Relaxed structures from a DFT study of the gas-phase ligand exchange GaF3 + AlH(CH3)2 → GaHF2 + Al(CH3)2F

They can include metastable forms and fragments. Learned potentials proposed many of the starting structures.

The products' complex (1 Al, 2 C, 3 F, 1 Ga and 7 H atoms, singlet), relaxed in ωB97X-D3(BJ):
14
pbc="F F F"
Ga -1.355 -0.398 -2.082
F 0.332 -0.874 -1.294
F -0.97 0.925 -3.153
F -1.5 0.419 -0.35
Al 0.173 0.018 0.311
C 1.274 1.611 0.266
H 1.158 2.153 -0.687
H 2.345 1.37 0.381
H 1.013 2.311 1.078
C -0.014 -1.287 1.735
H -0.386 -0.82 2.663
H -0.715 -2.096 1.471
H 0.953 -1.758 1.981
H -2.309 -1.575 -2.321

The reactants' complex (1 Al, 2 C, 3 F, 1 Ga and 7 H atoms, singlet), relaxed in ωB97X-D3(BJ):
14
pbc="F F F"
Ga 0.34 -0.308 -1.856
F 1.429 -1.093 -2.979
F 1.5 0.798 -0.682
F -0.773 0.873 -2.524
Al 0.8 0.263 0.846
C -0.524 1.508 1.497
H -0.043 2.411 1.91
H -1.193 1.837 0.684
H -1.147 1.078 2.3
C -0.368 -1.449 -0.366
H 0.311 -2.264 -0.084
H -1.211 -1.899 -0.92
H -0.892 -1.071 0.535
H 1.772 -0.685 1.637
